Relaxed structures: Ni6In2N

One point defect at a time was put into Ni6In2N: Ni vacancy (12-fold site); Ni vacancy (13-fold site). The perfect cell has 36 atoms. Its lattice was held, and the atoms relaxed.

Ni6In2N (P4/mmm), relaxed in r2SCAN:
{"group": "P4/mmm", "cell": {"a": 3.778, "c": 7.534}, "sites": [["In", "2h", 0.5, 0.5, 0.263], ["N", "1a", 0, 0, 0], ["Ni", "2e", 0, 0.5, 0.5], ["Ni", "2f", 0, 0.5, 0], ["Ni", "2g", 0, 0, 0.2529]]}

Ni6In2N (P4/mmm), relaxed in PBEsol:
{"group": "P4/mmm", "cell": {"a": 3.764, "c": 7.5}, "sites": [["In", "2h", 0.5, 0.5, 0.2628], ["N", "1a", 0, 0, 0], ["Ni", "2e", 0, 0.5, 0.5], ["Ni", "2f", 0, 0.5, 0], ["Ni", "2g", 0, 0, 0.2528]]}

Ni6In2N (P4/mmm), relaxed in r2SCAN+rVV10:
{"group": "P4/mmm", "cell": {"a": 3.767, "c": 7.496}, "sites": [["In", "2h", 0.5, 0.5, 0.2626], ["N", "1a", 0, 0, 0], ["Ni", "2e", 0, 0.5, 0.5], ["Ni", "2f", 0, 0.5, 0], ["Ni", "2g", 0, 0, 0.2539]]}

A neutral Ni vacancy (12-fold site) in Ni6In2N (P4/mmm), 36-atom cell, relaxed in r2SCAN:
{"group": "Immm", "cell": {"a": 7.557, "b": 7.557, "c": 15.067}, "sites": [["In", "8l", 0, 0.2336, 0.1109], ["In", "8l", 0, 0.2484, 0.3791], ["N", "8m", 0.2485, 0.5, 0.2478], ["Ni", "2b", 0, 0.5, 0.5], ["Ni", "2c", 0, 0, 0.5], ["Ni", "2d", 0, 0.5, 0], ["Ni", "4i", 0, 0, 0.2479], ["Ni", "4j", 0, 0.5, 0.2426], ["Ni", "8k", 0.25, 0.25, 0.25], ["Ni", "8m", 0.24, 0.5, 0.3735], ["Ni", "8m", 0.2468, 0.5, 0.1219], ["Ni", "8n", 0.2414, 0.2441, 0.5]]}

A neutral Ni vacancy (12-fold site) in Ni6In2N (P4/mmm), 36-atom cell, relaxed in PBEsol:
{"group": "Immm", "cell": {"a": 7.527, "b": 7.527, "c": 14.999}, "sites": [["In", "8l", 0, 0.2333, 0.1107], ["In", "8l", 0, 0.2482, 0.3788], ["N", "8m", 0.2485, 0.5, 0.2479], ["Ni", "2b", 0, 0.5, 0.5], ["Ni", "2c", 0, 0, 0.5], ["Ni", "2d", 0, 0.5, 0], ["Ni", "4i", 0, 0, 0.2473], ["Ni", "4j", 0, 0.5, 0.2423], ["Ni", "8k", 0.25, 0.25, 0.25], ["Ni", "8m", 0.2398, 0.5, 0.3736], ["Ni", "8m", 0.2468, 0.5, 0.1221], ["Ni", "8n", 0.241, 0.2445, 0.5]]}

A neutral Ni vacancy (12-fold site) in Ni6In2N (P4/mmm), 36-atom cell, relaxed in r2SCAN+rVV10:
{"group": "Immm", "cell": {"a": 7.535, "b": 7.535, "c": 14.992}, "sites": [["In", "8l", 0, 0.2334, 0.1109], ["In", "8l", 0, 0.2483, 0.3788], ["N", "8m", 0.2485, 0.5, 0.2478], ["Ni", "2b", 0, 0.5, 0.5], ["Ni", "2c", 0, 0, 0.5], ["Ni", "2d", 0, 0.5, 0], ["Ni", "4i", 0, 0, 0.2478], ["Ni", "4j", 0, 0.5, 0.2423], ["Ni", "8k", 0.25, 0.25, 0.25], ["Ni", "8m", 0.24, 0.5, 0.3741], ["Ni", "8m", 0.2467, 0.5, 0.1214], ["Ni", "8n", 0.2412, 0.245, 0.5]]}

A neutral Ni vacancy (13-fold site) in Ni6In2N (P4/mmm), 36-atom cell, relaxed in r2SCAN:
{"group": "I4mm", "cell": {"a": 7.557, "c": 15.067}, "sites": [["In", "8c", 0.2394, 0.2394, 0.1315], ["In", "8c", 0.25, 0.25, 0.3684], ["N", "2a", 0, 0, 0.5022], ["N", "2a", 0, 0, 0.9939], ["N", "4b", 0, 0.5, 0.4998], ["Ni", "2a", 0, 0, 0.3746], ["Ni", "2a", 0, 0, 0.6276], ["Ni", "2a", 0, 0, 0.8704], ["Ni", "4b", 0, 0.5, 0.1257], ["Ni", "4b", 0, 0.5, 0.3749], ["Ni", "8d", 0, 0.2473, 0.7476], ["Ni", "8d", 0, 0.2477, 0.999], ["Ni", "8d", 0, 0.25, 0.502], ["Ni", "8d", 0, 0.262, 0.2525]]}

A neutral Ni vacancy (13-fold site) in Ni6In2N (P4/mmm), 36-atom cell, relaxed in PBEsol:
{"group": "I4mm", "cell": {"a": 7.527, "c": 14.999}, "sites": [["In", "8c", 0.2394, 0.2394, 0.1314], ["In", "8c", 0.2499, 0.2499, 0.8686], ["N", "2a", 0, 0, 0.502], ["N", "2a", 0, 0, 0.9947], ["N", "4b", 0, 0.5, 0.4998], ["Ni", "2a", 0, 0, 0.3747], ["Ni", "2a", 0, 0, 0.6274], ["Ni", "2a", 0, 0, 0.8703], ["Ni", "4b", 0, 0.5, 0.1257], ["Ni", "4b", 0, 0.5, 0.3748], ["Ni", "8d", 0, 0.2476, 0.7476], ["Ni", "8d", 0, 0.2479, 0.9987], ["Ni", "8d", 0, 0.25, 0.5022], ["Ni", "8d", 0, 0.2605, 0.2525]]}

A neutral Ni vacancy (13-fold site) in Ni6In2N (P4/mmm), 36-atom cell, relaxed in r2SCAN+rVV10:
{"group": "I4mm", "cell": {"a": 7.535, "c": 14.992}, "sites": [["In", "8c", 0.2394, 0.2394, 0.1313], ["In", "8c", 0.2499, 0.2499, 0.8687], ["N", "2a", 0, 0, 0.5023], ["N", "2a", 0, 0, 0.9942], ["N", "4b", 0, 0.5, 0.4997], ["Ni", "2a", 0, 0, 0.3743], ["Ni", "2a", 0, 0, 0.6282], ["Ni", "2a", 0, 0, 0.8699], ["Ni", "4b", 0, 0.5, 0.1262], ["Ni", "4b", 0, 0.5, 0.3742], ["Ni", "8d", 0, 0.2479, 0.9989], ["Ni", "8d", 0, 0.248, 0.7476], ["Ni", "8d", 0, 0.25, 0.5021], ["Ni", "8d", 0, 0.2598, 0.2525]]}
